Relaxed crystal structures

Pd5Ag2Si3 (P4/mmm), relaxed in r2SCAN:
{"group": "P4/mmm", "cell": {"a": 3.851, "c": 10.743}, "sites": [["Pd", "1a", 0, 0, 0], ["Pd", "4i", 0, 0.5, 0.357], ["Ag", "2h", 0.5, 0.5, 0.1292], ["Si", "1d", 0.5, 0.5, 0.5], ["Si", "2g", 0, 0, 0.2166]]}

Pd5Ag2Si3 (Cmcm), relaxed in r2SCAN:
{"group": "Cmcm", "cell": {"a": 4.083, "b": 38.189, "c": 4.082}, "sites": [["Pd", "4c", 0, 0.7498, 0.25], ["Pd", "4c", 0, 0.8228, 0.25], ["Pd", "4c", 0, 0.6767, 0.25], ["Pd", "4c", 0, 0.896, 0.25], ["Pd", "4c", 0, 0.6034, 0.25], ["Ag", "4c", 0, 0.9721, 0.25], ["Ag", "4c", 0, 0.5268, 0.25], ["Si", "4c", 0, 0.2866, 0.25], ["Si", "4c", 0, 0.1402, 0.25], ["Si", "4c", 0, 0.4303, 0.25]]}

Pd5Ag2Si3 (Pmc21), relaxed in r2SCAN:
{"group": "Pmc2_1", "cell": {"a": 3.528, "b": 25.861, "c": 6.512}, "sites": [["Pd", "2b", 0.5, 0.0221, 0.6897], ["Si", "2a", 0, 0.0358, -0.0014], ["Pd", "2a", 0, 0.0508, 0.3653], ["Pd", "2a", 0, 0.1074, 0.7624], ["Pd", "2b", 0.5, 0.1072, 0.1043], ["Si", "2b", 0.5, 0.1071, 0.499], ["Pd", "2a", 0, 0.1639, 0.3667], ["Si", "2a", 0, 0.1777, 0.0004], ["Pd", "2b", 0.5, 0.193, 0.6899], ["Pd", "2b", 0.5, 0.2376, 0.197], ["Si", "2a", 0, 0.251, 0.4964], ["Pd", "2a", 0, 0.2648, 0.864], ["Pd", "2a", 0, 0.3247, 0.2601], ["Pd", "2b", 0.5, 0.3259, 0.6136], ["Si", "2b", 0.5, 0.3185, 0.0031], ["Ag", "2a", 0, 0.386, 0.8972], ["Si", "2a", 0, 0.3932, 0.4963], ["Ag", "2b", 0.5, 0.4285, 0.2032], ["Ag", "2b", 0.5, 0.4485, 0.6814], ["Ag", "2a", 0, 0.5006, 0.4358]]}

Pd5Ag2Si3 (Cmc21), relaxed in r2SCAN:
{"group": "Cmc2_1", "cell": {"a": 9.529, "b": 13.518, "c": 4.689}, "sites": [["Ag", "4a", 0, 0.316, 0.0473], ["Ag", "4a", 0, 0.5605, 0.06], ["Pd", "8b", 0.8528, 0.7566, 0.0365], ["Pd", "4a", 0, 0.0665, 0.315], ["Pd", "8b", 0.2461, 0.9384, 0.2442], ["Si", "4a", 0, 0.8686, 0.3254], ["Si", "8b", 0.2483, 0.6166, 0.2449]]}

Pd5Ag2Si3 (Cmc21), no spin, relaxed in r2SCAN:
{"group": "Cmc2_1", "cell": {"a": 9.491, "b": 13.549, "c": 4.716}, "sites": [["Ag", "4a", 0, 0.3247, 0.0473], ["Pd", "4a", 0, 0.5585, 0.0592], ["Pd", "8b", 0.847, 0.756, -0.0059], ["Ag", "4a", 0, 0.0707, 0.2794], ["Pd", "8b", 0.2311, 0.9353, 0.251], ["Si", "4a", 0, 0.8476, 0.2989], ["Si", "8b", 0.2174, 0.6106, 0.2573]]}

Pd5Ag2Si3 (Cm), relaxed in r2SCAN:
{"group": "Cm", "cell": {"a": 110.319, "b": 3.416, "c": 6.397, "beta": 90.46}, "sites": [["Pd", "2a", 0, 0, 0.264], ["Pd", "2a", 0.0008, 0.5, 0.6259], ["Si", "2a", 0.0003, 0.5, 0.0072], ["Pd", "2a", 0.0141, 0, 0.8853], ["Si", "2a", 0.0166, 0, 0.5156], ["Pd", "2a", 0.0206, 0.5, 0.22], ["Pd", "2a", 0.0323, 0.5, 0.7501], ["Si", "2a", 0.0349, 0, 0.0363], ["Pd", "2a", 0.0377, 0, 0.4099], ["Pd", "2a", 0.0525, 0, 0.8057], ["Pd", "2a", 0.0517, 0.5, 0.15], ["Si", "2a", 0.0519, 0.5, 0.5389], ["Pd", "2a", 0.0657, 0, 0.4067], ["Si", "2a", 0.0696, 0, 0.0399], ["Pd", "2a", 0.0726, 0.5, 0.739], ["Pd", "2a", 0.0837, 0.5, 0.2445], ["Si", "2a", 0.0866, 0, 0.5425], ["Pd", "2a", 0.0903, 0, 0.9118], ["Pd", "2a", 0.1039, 0, 0.3136], ["Pd", "2a", 0.1043, 0.5, 0.6566], ["Si", "2a", 0.1041, 0.5, 0.0471], ["Pd", "2a", 0.118, 0, 0.9194], ["Si", "2a", 0.1215, 0, 0.5501], ["Pd", "2a", 0.1243, 0.5, 0.2566], ["Pd", "2a", 0.1359, 0.5, 0.7566], ["Si", "2a", 0.1388, 0, 0.0523], ["Pd", "2a", 0.1422, 0, 0.4217], ["Pd", "2a", 0.1562, 0, 0.8211], ["Pd", "2a", 0.1561, 0.5, 0.1647], ["Si", "2a", 0.1562, 0.5, 0.5546], ["Pd", "2a", 0.1701, 0, 0.4247], ["Si", "2a", 0.1735, 0, 0.0569], ["Pd", "2a", 0.1764, 0.5, 0.7616], ["Pd", "2a", 0.1881, 0.5, 0.2659], ["Si", "2a", 0.1908, 0, 0.5584], ["Pd", "2a", 0.1942, 0, 0.931], ["Pd", "2a", 0.2085, 0, 0.3257], ["Pd", "2a", 0.2072, 0.5, 0.6669], ["Si", "2a", 0.2082, 0.5, 0.0584], ["Pd", "2a", 0.2218, 0, 0.9207], ["Si", "2a", 0.226, 0, 0.5533], ["Pd", "2a", 0.2287, 0.5, 0.2567], ["Pd", "2a", 0.2392, 0.5, 0.7449], ["Si", "2a", 0.2426, 0, 0.0461], ["Pd", "2a", 0.2469, 0, 0.4181], ["Pd", "2a", 0.2596, 0, 0.7962], ["Pd", "2a", 0.2593, 0.5, 0.1572], ["Si", "2a", 0.2632, 0.5, 0.5364], ["Si", "2a", 0.2747, 0, 0.0636], ["Pd", "2a", 0.2838, 0, 0.6969], ["Pd", "2a", 0.2832, 0.5, 0.3113], ["Si", "2a", 0.2922, 0.5, 0.9285], ["Si", "2a", 0.2991, 0, 0.4295], ["Pd", "2a", 0.3085, 0, 0.8075], ["Pd", "2a", 0.3083, 0.5, 0.1914], ["Si", "2a", 0.3173, 0.5, 0.5679], ["Si", "2a", 0.3247, 0, 0.0681], ["Pd", "2a", 0.3333, 0, 0.6931], ["Pd", "2a", 0.3332, 0.5, 0.3072], ["Si", "2a", 0.3431, 0.5, 0.9337], ["Si", "2a", 0.35, 0, 0.436], ["Pd", "2a", 0.3582, 0, 0.8047], ["Pd", "2a", 0.3581, 0.5, 0.2133], ["Si", "2a", 0.3677, 0.5, 0.5626], ["Ag", "2a", 0.378, 0, 0.1664], ["Ag", "2a", 0.3827, 0, 0.7294], ["Ag", "2a", 0.3929, 0.5, 0.4291], ["Ag", "2a", 0.3962, 0.5, 0.9839], ["Ag", "2a", 0.4102, 0, 0.2305], ["Ag", "2a", 0.4084, 0, 0.6962], ["Ag", "2a", 0.4244, 0.5, 0.481], ["Ag", "2a", 0.4235, 0.5, 0.9522], ["Ag", "2a", 0.4374, 0, 0.2157], ["Ag", "2a", 0.4391, 0, 0.7225], ["Ag", "2a", 0.4531, 0.5, 0.4512], ["Ag", "2a", 0.4528, 0.5, 0.9923], ["Ag", "2a", 0.4691, 0, 0.2123], ["Ag", "2a", 0.4657, 0, 0.7313], ["Ag", "2a", 0.4825, 0.5, 0.9392], ["Ag", "2a", 0.4805, 0.5, 0.5024]]}

Pd5Si3 (Pnma), no spin, relaxed in r2SCAN:
{"group": "Pnma", "cell": {"a": 6.506, "b": 3.148, "c": 22.411}, "sites": [["Pd", "4c", 0.1893, 0.25, 0.0005], ["Si", "4c", 0.5631, 0.25, 0.0429], ["Si", "4c", 0.0441, 0.75, 0.0938], ["Pd", "4c", 0.3128, 0.25, 0.1196], ["Pd", "4c", 0.6789, 0.75, 0.12], ["Pd", "4c", 0.95, 0.25, 0.1844], ["Si", "4c", 0.5807, 0.25, 0.2079], ["Pd", "4c", 0.2853, 0.75, 0.224]]}

Pd5Ag2Si3 (Pmc21), relaxed in r2SCAN:
{"group": "Pmc2_1", "cell": {"a": 3.499, "b": 52.34, "c": 6.469}, "sites": [["Pd", "2b", 0.5, 0.0116, 0.706], ["Si", "2a", 0, 0.0156, 1.0038], ["Pd", "2a", 0, 0.027, 0.3716], ["Pd", "2a", 0, 0.054, 0.7853], ["Ag", "2b", 0.5, 0.0554, 0.1156], ["Si", "2b", 0.5, 0.0553, 0.5231], ["Pd", "2a", 0, 0.0838, 0.3748], ["Si", "2a", 0, 0.0934, 1.002], ["Pd", "2b", 0.5, 0.0965, 0.7144], ["Pd", "2b", 0.5, 0.1209, 0.197], ["Si", "2a", 0, 0.1277, 0.4952], ["Pd", "2a", 0, 0.1353, 0.8616], ["Pd", "2a", 0, 0.1637, 0.2574], ["Pd", "2b", 0.5, 0.1629, 0.5978], ["Si", "2b", 0.5, 0.1634, -0.0052], ["Pd", "2a", 0, 0.1913, 0.8576], ["Si", "2a", 0, 0.1997, 0.4923], ["Pd", "2b", 0.5, 0.2064, 0.19], ["Pd", "2b", 0.5, 0.2294, 0.6982], ["Si", "2a", 0, 0.2332, 0.995], ["Pd", "2a", 0, 0.2436, 0.3662], ["Pd", "2a", 0, 0.2716, 0.7774], ["Ag", "2b", 0.5, 0.272, 0.1097], ["Si", "2b", 0.5, 0.272, 0.5151], ["Pd", "2a", 0, 0.3008, 0.3677], ["Si", "2a", 0, 0.3103, 0.9945], ["Pd", "2b", 0.5, 0.3137, 0.7072], ["Pd", "2b", 0.5, 0.3379, 0.1866], ["Si", "2a", 0, 0.345, 0.4817], ["Pd", "2a", 0, 0.3524, 0.846], ["Pd", "2a", 0, 0.3815, 0.2449], ["Pd", "2b", 0.5, 0.3833, 0.5989], ["Si", "2b", 0.5, 0.3791, -0.0121], ["Ag", "2a", 0, 0.413, 0.8838], ["Si", "2a", 0, 0.4162, 0.4784], ["Ag", "2b", 0.5, 0.4343, 0.1881], ["Ag", "2b", 0.5, 0.4441, 0.6659], ["Ag", "2a", 0, 0.4703, 0.4002], ["Ag", "2a", 0, 0.4697, 0.943], ["Ag", "2b", 0.5, 0.5012, 0.1722]]}

Pd5Ag2Si3 (P1), relaxed in r2SCAN:
{"group": "P1", "cell": {"a": 6.487, "b": 6.524, "c": 32.398, "alpha": 90.4, "beta": 90.21, "gamma": 119.66}, "sites": [["Pd", "1a", 0.264, 0, 0], ["Pd", "1a", 0, 0.264, 0.0015], ["Pd", "1a", 0.7355, 0.7342, 0.0012], ["Si", "1a", 0.3316, 0.6681, 0.0084], ["Si", "1a", 0.6636, 0.3311, 0.0081], ["Pd", "1a", 0.6087, 0.0028, 0.0555], ["Pd", "1a", 0.0021, 0.6119, 0.0566], ["Pd", "1a", 0.3939, 0.3946, 0.0565], ["Si", "1a", 0.0005, 0.0022, 0.0555], ["Pd", "1a", 0.2748, 0.0066, 0.1095], ["Pd", "1a", -0.0025, 0.2649, 0.1107], ["Pd", "1a", 0.7388, 0.7469, 0.1109], ["Si", "1a", 0.3275, 0.6601, 0.1093], ["Si", "1a", 0.673, 0.3517, 0.1094], ["Ag", "1a", 0.6087, 0.0097, 0.1645], ["Pd", "1a", 0.0144, 0.6198, 0.1643], ["Pd", "1a", 0.4009, 0.4006, 0.1643], ["Si", "1a", 0.0227, 0.0093, 0.1643], ["Pd", "1a", 0.2802, 0.0133, 0.2191], ["Pd", "1a", 0.0023, 0.272, 0.2177], ["Pd", "1a", 0.7436, 0.7507, 0.2176], ["Si", "1a", 0.3336, 0.6674, 0.2207], ["Si", "1a", 0.6776, 0.3563, 0.2215], ["Pd", "1a", 0.619, 0.012, 0.2727], ["Pd", "1a", 0.0148, 0.6251, 0.272], ["Pd", "1a", 0.401, 0.4085, 0.2721], ["Si", "1a", 0.0092, 0.015, 0.2722], ["Pd", "1a", 0.2807, 0.0217, 0.3257], ["Pd", "1a", 0.011, 0.2824, 0.3262], ["Pd", "1a", 0.7501, 0.7496, 0.3261], ["Si", "1a", 0.347, 0.6849, 0.3244], ["Si", "1a", 0.68, 0.3508, 0.3244], ["Pd", "1a", 0.6202, 0.0107, 0.3796], ["Pd", "1a", 0.032, 0.6373, 0.3797], ["Pd", "1a", 0.404, 0.4162, 0.3795], ["Si", "1a", 0.0176, 0.0194, 0.3798], ["Pd", "1a", 0.2872, 0.0314, 0.4349], ["Pd", "1a", 0.0103, 0.288, 0.4331], ["Pd", "1a", 0.7614, 0.7538, 0.4342], ["Si", "1a", 0.3614, 0.6928, 0.4292], ["Si", "1a", 0.6796, 0.3531, 0.4244], ["Pd", "1a", 0.6162, -0.0011, 0.4888], ["Ag", "1a", 0.0412, 0.6396, 0.487], ["Pd", "1a", 0.398, 0.4347, 0.4886], ["Si", "1a", 0.0185, 0.0415, 0.4887], ["Pd", "1a", 0.2884, 0.0399, 0.5419], ["Pd", "1a", 0.0009, 0.2921, 0.5437], ["Pd", "1a", 0.7747, 0.7506, 0.5428], ["Si", "1a", 0.3697, 0.6982, 0.5419], ["Si", "1a", 0.671, 0.349, 0.5306], ["Pd", "1a", 0.6216, -0.0238, 0.598], ["Pd", "1a", 0.0919, 0.6804, 0.5985], ["Pd", "1a", 0.3857, 0.4394, 0.5975], ["Si", "1a", 0.0309, 0.0312, 0.6006], ["Pd", "1a", 0.3473, 0.083, 0.6532], ["Pd", "1a", -0.0112, 0.3002, 0.6529], ["Pd", "1a", 0.7695, 0.7223, 0.6531], ["Si", "1a", 0.3695, 0.7025, 0.653], ["Si", "1a", 0.7033, 0.368, 0.6126], ["Pd", "1a", 0.6321, -0.0279, 0.7082], ["Pd", "1a", 0.1053, 0.7004, 0.7094], ["Pd", "1a", 0.3767, 0.4468, 0.7082], ["Si", "1a", 0.0417, 0.038, 0.7061], ["Ag", "1a", 0.4325, 0.1528, 0.7663], ["Ag", "1a", -0.0045, 0.2809, 0.7658], ["Ag", "1a", 0.7708, 0.7138, 0.7636], ["Si", "1a", 0.3608, 0.7144, 0.7647], ["Si", "1a", 0.7079, 0.374, 0.7024], ["Ag", "1a", 0.6389, -0.0201, 0.8229], ["Ag", "1a", -0.1345, 0.4865, 0.8281], ["Ag", "1a", 0.3833, 0.4683, 0.824], ["Ag", "1a", 0.094, -0.0225, 0.8283], ["Ag", "1a", 0.2732, 0.7331, 0.8819], ["Ag", "1a", 0.7288, 0.7306, 0.8871], ["Ag", "1a", 0.4991, 0.2221, 0.8829], ["Ag", "1a", 0.9862, 0.2414, 0.8859], ["Ag", "1a", 0.6014, -0.0051, 0.9464], ["Ag", "1a", -0.0698, 0.5508, 0.9434], ["Ag", "1a", 0.3708, 0.4377, 0.9439], ["Si", "1a", 0.0111, -0.0052, 0.9452]]}

Pd15Si8 (P63/m), no spin, relaxed in r2SCAN:
{"group": "P6_3/m", "cell": {"a": 6.555, "c": 17.409}, "sites": [["Pd", "12i", 0.6892, 0.0767, 0.0499], ["Pd", "12i", 0.6406, 0.7104, 0.1505], ["Pd", "6h", 0.6796, 0.075, 0.25], ["Si", "4f", "1/3", "2/3", 0.0547], ["Si", "2c", "1/3", "2/3", 0.25], ["Si", "4f", "2/3", "1/3", 0.1487], ["Si", "4e", 0, 0, 0.0797], ["Si", "2a", 0, 0, 0.25]]}

Pd5Ag2Si3 (Pm), relaxed in r2SCAN:
{"group": "Pm", "cell": {"a": 25.701, "b": 3.542, "c": 6.537, "beta": 92.25}, "sites": [["Ag", "1a", 0.992, 0, 0.264], ["Ag", "1b", 1.0048, 0.5, 0.5842], ["Si", "1b", 0.007, 0.5, -0.0179], ["Pd", "1a", 0.0637, 0, 0.8627], ["Si", "1a", 0.0812, 0, 0.4969], ["Pd", "1b", 0.0812, 0.5, 0.2252], ["Pd", "1b", 0.1378, 0.5, 0.6927], ["Si", "1a", 0.1525, 0, -0.0097], ["Pd", "1a", 0.1649, 0, 0.3552], ["Pd", "1a", 0.2234, 0, 0.7565], ["Pd", "1b", 0.2213, 0.5, 0.0986], ["Si", "1b", 0.2231, 0.5, 0.4941], ["Pd", "1a", 0.2788, 0, 0.3655], ["Si", "1a", 0.2948, 0, 0.0032], ["Pd", "1b", 0.3088, 0.5, 0.691], ["Pd", "1b", 0.3516, 0.5, 0.1981], ["Si", "1a", 0.3663, 0, 0.5133], ["Pd", "1a", 0.3814, 0, 0.8821], ["Pd", "1a", 0.4379, 0, 0.2877], ["Pd", "1b", 0.4377, 0.5, 0.6288], ["Si", "1b", 0.4378, 0.5, 0.0245], ["Pd", "1a", 0.4944, 0, 0.9007], ["Si", "1a", 0.509, 0, 0.5369], ["Pd", "1b", 0.5243, 0.5, 0.2277], ["Pd", "1b", 0.5672, 0.5, 0.7337], ["Si", "1a", 0.5805, 0, 0.0504], ["Pd", "1a", 0.5971, 0, 0.4193], ["Pd", "1a", 0.6528, 0, 0.8267], ["Pd", "1b", 0.6535, 0.5, 0.1718], ["Si", "1b", 0.6527, 0.5, 0.5661], ["Pd", "1a", 0.7122, 0, 0.4515], ["Si", "1a", 0.7217, 0, 0.0874], ["Pd", "1b", 0.7403, 0.5, 0.8169], ["Ag", "1b", 0.7919, 0.5, 0.3194], ["Si", "1a", 0.7932, 0, 0.6335], ["Ag", "1a", 0.8239, 0, 1.0233], ["Ag", "1b", 0.8605, 0.5, 0.726], ["Ag", "1b", 0.9111, 0.5, 0.1236], ["Ag", "1a", 0.9434, 0, 0.8104], ["Ag", "1a", 0.8843, 0, 0.4198]]}

Pd5Ag2Si3 (P-1), relaxed in r2SCAN:
{"group": "P-1", "cell": {"a": 6.498, "b": 6.553, "c": 32.097, "alpha": 90.43, "beta": 89.65, "gamma": 119.58}, "sites": [["Pd", "2i", 0.691, 0.0781, 0.027], ["Pd", "2i", 0.9229, 0.6146, 0.0272], ["Pd", "2i", 0.387, 0.3102, 0.0271], ["Si", "2i", 0.3329, 0.6673, 0.0296], ["Si", "2i", 0.0004, 0.0009, 0.0457], ["Pd", "2i", 0.6344, 0.7111, 0.0817], ["Pd", "2i", 0.2915, 0.9311, 0.0818], ["Pd", "2i", 0.0705, 0.3647, 0.0817], ["Si", "2i", 0.6668, 0.3357, 0.0808], ["Pd", "2i", 0.676, 0.0767, 0.1361], ["Pd", "2i", 0.927, 0.6091, 0.1357], ["Pd", "2i", 0.396, 0.328, 0.1357], ["Si", "2i", 0.3331, 0.6714, 0.1381], ["Si", "2i", 0.0007, 0.0046, 0.1407], ["Pd", "2i", 0.6539, 0.7238, 0.1901], ["Pd", "2i", 0.2775, 0.9447, 0.1899], ["Pd", "2i", 0.0619, 0.3499, 0.1898], ["Si", "2i", 0.6658, 0.341, 0.1898], ["Pd", "2i", 0.6694, 0.0796, 0.2433], ["Pd", "2i", 0.931, 0.6108, 0.2443], ["Pd", "2i", 0.3937, 0.3357, 0.2445], ["Si", "2i", 0.3336, 0.6759, 0.2426], ["Si", "2i", -0.0033, 0.0064, 0.2417], ["Pd", "2i", 0.6554, 0.7343, 0.2985], ["Pd", "2i", 0.2865, 0.9395, 0.2987], ["Pd", "2i", 0.0473, 0.3329, 0.2989], ["Si", "2i", 0.6641, 0.349, 0.2978], ["Ag", "2i", 0.6701, 0.0853, 0.3566], ["Pd", "2i", 0.9141, 0.5998, 0.3544], ["Pd", "2i", 0.3966, 0.3352, 0.3536], ["Si", "2i", 0.3149, 0.6556, 0.3464], ["Si", "2i", 0.0113, 0.0023, 0.3429], ["Ag", "2i", 0.8058, 0.8516, 0.4146], ["Ag", "2i", 0.2951, 0.8988, 0.4105], ["Ag", "2i", 0.0687, 0.3621, 0.4101], ["Si", "2i", 0.6173, 0.3861, 0.4165], ["Ag", "2i", 0.9518, 0.6245, 0.4708], ["Ag", "2i", 0.1968, 0.1328, 0.4735], ["Ag", "2i", 0.6809, 0.1215, 0.4684], ["Ag", "2i", 0.4227, 0.6209, 0.4688]]}

Pd5Ag2Si3 (Pnma), relaxed in r2SCAN:
{"group": "Pnma", "cell": {"a": 4.665, "b": 9.363, "c": 13.83}, "sites": [["Pd", "4c", -0.0439, 0.25, 0.6855], ["Ag", "4c", 0.2765, 0.25, 0.1892], ["Ag", "4c", 0.263, 0.25, 0.4358], ["Pd", "8d", 0.0478, 0.0035, 0.81], ["Pd", "8d", 0.2517, 0.0942, -0.0086], ["Si", "4c", 0.4509, 0.25, 0.6192], ["Si", "8d", -0.0477, 0.0001, 0.3657]]}

Pd11Ag3Si6 (Pmc21), no spin, relaxed in r2SCAN:
{"group": "Pmc2_1", "cell": {"a": 3.5, "b": 51.609, "c": 6.49}, "sites": [["Pd", "2b", 0.5, 0.0114, 0.6937], ["Si", "2a", 0, 0.0181, 0.9987], ["Pd", "2a", 0, 0.0255, 0.3659], ["Pd", "2a", 0, 0.0541, 0.7632], ["Pd", "2b", 0.5, 0.0542, 0.1048], ["Si", "2b", 0.5, 0.0542, 0.4986], ["Pd", "2a", 0, 0.0829, 0.3661], ["Si", "2a", 0, 0.0903, 0.9989], ["Pd", "2b", 0.5, 0.0969, 0.6945], ["Pd", "2b", 0.5, 0.12, 0.1956], ["Si", "2a", 0, 0.1265, 0.499], ["Pd", "2a", 0, 0.1338, 0.8666], ["Pd", "2a", 0, 0.1628, 0.2636], ["Pd", "2b", 0.5, 0.1626, 0.6052], ["Si", "2b", 0.5, 0.1625, -0.0009], ["Pd", "2a", 0, 0.1912, 0.8664], ["Si", "2a", 0, 0.1987, 0.4996], ["Pd", "2b", 0.5, 0.2056, 0.1929], ["Pd", "2b", 0.5, 0.2283, 0.6963], ["Si", "2a", 0, 0.2347, 1.0007], ["Pd", "2a", 0, 0.2423, 0.3687], ["Pd", "2a", 0, 0.271, 0.7664], ["Pd", "2b", 0.5, 0.2709, 0.1087], ["Si", "2b", 0.5, 0.2708, 0.5023], ["Pd", "2a", 0, 0.2996, 0.3711], ["Si", "2a", 0, 0.3065, 1.0043], ["Pd", "2b", 0.5, 0.314, 0.6972], ["Pd", "2b", 0.5, 0.3371, 0.206], ["Si", "2a", 0, 0.3435, 0.5016], ["Pd", "2a", 0, 0.3504, 0.8692], ["Pd", "2a", 0, 0.381, 0.2674], ["Pd", "2b", 0.5, 0.3821, 0.6225], ["Si", "2b", 0.5, 0.3775, 0.009], ["Ag", "2a", 0, 0.412, 0.9049], ["Si", "2a", 0, 0.4154, 0.5042], ["Ag", "2b", 0.5, 0.4328, 0.2117], ["Ag", "2b", 0.5, 0.4438, 0.6891], ["Ag", "2a", 0, 0.4698, 0.4211], ["Ag", "2a", 0, 0.4693, 0.9676], ["Ag", "2b", 0.5, 0.5012, 0.1951]]}

Pd21Ag7Si12 (P-1), no spin, relaxed in r2SCAN:
{"group": "P-1", "cell": {"a": 6.478, "b": 6.516, "c": 32.372, "alpha": 90.4, "beta": 90.21, "gamma": 119.84}, "sites": [["Pd", "2i", 0.6925, 0.0792, 0.0272], ["Pd", "2i", 0.9239, 0.6152, 0.0272], ["Pd", "2i", 0.3881, 0.3101, 0.0271], ["Si", "2i", 0.3349, 0.6683, 0.0294], ["Si", "2i", 0.0025, 0.0023, 0.0464], ["Pd", "2i", 0.6383, 0.7124, 0.0818], ["Pd", "2i", 0.296, 0.932, 0.0819], ["Pd", "2i", 0.0773, 0.3696, 0.0818], ["Si", "2i", 0.6711, 0.338, 0.0809], ["Pd", "2i", 0.6843, 0.0809, 0.1359], ["Pd", "2i", 0.934, 0.6114, 0.136], ["Pd", "2i", 0.4037, 0.3309, 0.136], ["Si", "2i", 0.3409, 0.6747, 0.1385], ["Si", "2i", 0.008, 0.0075, 0.1414], ["Pd", "2i", 0.6661, 0.731, 0.1902], ["Pd", "2i", 0.2893, 0.9484, 0.1902], ["Pd", "2i", 0.0728, 0.3534, 0.1902], ["Si", "2i", 0.6771, 0.3441, 0.1901], ["Pd", "2i", 0.6824, 0.0842, 0.2445], ["Pd", "2i", 0.9427, 0.6138, 0.2443], ["Pd", "2i", 0.4128, 0.3444, 0.2442], ["Si", "2i", 0.3466, 0.6813, 0.2437], ["Si", "2i", 0.0128, 1.0135, 0.2427], ["Pd", "2i", 0.6772, 0.7402, 0.2982], ["Pd", "2i", 0.2895, 0.9586, 0.2982], ["Pd", "2i", 0.0764, 0.3539, 0.2984], ["Si", "2i", 0.6807, 0.3513, 0.299], ["Pd", "2i", 0.6849, 0.0914, 0.3531], ["Pd", "2i", 0.9473, 0.6192, 0.3533], ["Pd", "2i", 0.4175, 0.3531, 0.3548], ["Si", "2i", 0.3519, 0.6867, 0.3459], ["Si", "2i", 0.0184, 0.0214, 0.3453], ["Ag", "2i", 0.7562, 0.8061, 0.4112], ["Ag", "2i", 0.3129, 0.9164, 0.4108], ["Ag", "2i", 0.082, 0.36, 0.4085], ["Si", "2i", 0.672, 0.3603, 0.4096], ["Ag", "2i", 0.9541, 0.6244, 0.468], ["Ag", "2i", 0.1829, 0.1313, 0.4722], ["Ag", "2i", 0.6973, 0.1136, 0.4692], ["Ag", "2i", 0.4119, 0.6214, 0.4728]]}

Pd5Ag2Si3 (P-1), relaxed in r2SCAN:
{"group": "P-1", "cell": {"a": 6.458, "b": 6.536, "c": 32.476, "alpha": 90.35, "beta": 90.33, "gamma": 119.63}, "sites": [["Pd", "2i", 0.6921, 0.0788, 0.027], ["Pd", "2i", 0.9249, 0.6145, 0.0272], ["Pd", "2i", 0.3894, 0.311, 0.0269], ["Si", "2i", 0.3351, 0.668, 0.0295], ["Si", "2i", 0.0033, 0.0016, 0.045], ["Pd", "2i", 0.6409, 0.7133, 0.0814], ["Pd", "2i", 0.296, 0.934, 0.0817], ["Pd", "2i", 0.0772, 0.3661, 0.0815], ["Si", "2i", 0.6723, 0.3379, 0.0805], ["Pd", "2i", 0.6854, 0.08, 0.1353], ["Pd", "2i", 0.9369, 0.6112, 0.1352], ["Pd", "2i", 0.4078, 0.3325, 0.1356], ["Si", "2i", 0.3435, 0.6744, 0.1376], ["Si", "2i", 0.0114, 0.0078, 0.139], ["Pd", "2i", 0.6721, 0.732, 0.1895], ["Pd", "2i", 0.2916, 0.9495, 0.1894], ["Pd", "2i", 0.0751, 0.3527, 0.189], ["Si", "2i", 0.6821, 0.3444, 0.1893], ["Pd", "2i", 0.6896, 0.0878, 0.2441], ["Pd", "2i", 0.9469, 0.609, 0.2442], ["Pd", "2i", 0.4124, 0.3445, 0.2427], ["Si", "2i", 0.3578, 0.6908, 0.2408], ["Si", "2i", 0.0141, 0.0033, 0.2394], ["Pd", "2i", 0.6785, 0.7403, 0.2977], ["Pd", "2i", 0.2904, 0.9582, 0.2978], ["Ag", "2i", 0.0851, 0.3506, 0.2975], ["Si", "2i", 0.6696, 0.3504, 0.2984], ["Pd", "2i", 0.6961, 0.0975, 0.3524], ["Pd", "2i", 0.952, 0.6114, 0.3524], ["Pd", "2i", 0.4199, 0.3524, 0.3549], ["Si", "2i", 0.369, 0.6992, 0.3491], ["Si", "2i", 0.0225, 0.0079, 0.3491], ["Ag", "2i", 0.7375, 0.7896, 0.4104], ["Ag", "2i", 0.3106, 0.9272, 0.4102], ["Ag", "2i", 0.0882, 0.3611, 0.4089], ["Si", "2i", 0.6791, 0.359, 0.4094], ["Ag", "2i", 0.955, 0.6259, 0.4677], ["Ag", "2i", 0.1832, 0.1324, 0.4727], ["Ag", "2i", 0.6989, 0.1126, 0.4687], ["Ag", "2i", 0.4091, 0.6229, 0.4736]]}

Pd5Ag2Si3 (P21/m), relaxed in r2SCAN:
{"group": "P2_1/m", "cell": {"a": 6.455, "b": 3.572, "c": 25.805, "beta": 92.26}, "sites": [["Pd", "2e", 0.0143, 0.25, 0.3189], ["Pd", "2e", 0.0464, 0.25, 0.5959], ["Pd", "2e", 0.0613, 0.25, 0.1532], ["Pd", "2e", 0.0692, 0.25, 0.7669], ["Pd", "2e", 0.1393, 0.25, 0.4813], ["Pd", "2e", 0.4639, 0.25, 0.1009], ["Pd", "2e", 0.5401, 0.25, 0.5459], ["Pd", "2e", 0.5969, 0.25, 0.262], ["Pd", "2e", 0.5977, 0.25, 0.812], ["Pd", "2e", 0.6108, 0.25, 0.3751], ["Ag", "2e", 0.0642, 0.25, 0.0396], ["Ag", "2e", 0.2087, 0.25, 0.9096], ["Ag", "2e", 0.6554, 0.25, 1.001], ["Ag", "2e", 0.6558, 0.25, 0.6821], ["Si", "2e", 0.2182, 0.25, 0.2396], ["Si", "2e", 0.2483, 0.25, 0.3959], ["Si", "2e", 0.2455, 0.25, 0.6816], ["Si", "2e", 0.7027, 0.25, 0.1744], ["Si", "2e", 0.7467, 0.25, 0.4619], ["Si", "2e", 0.7808, 0.25, 0.899]]}
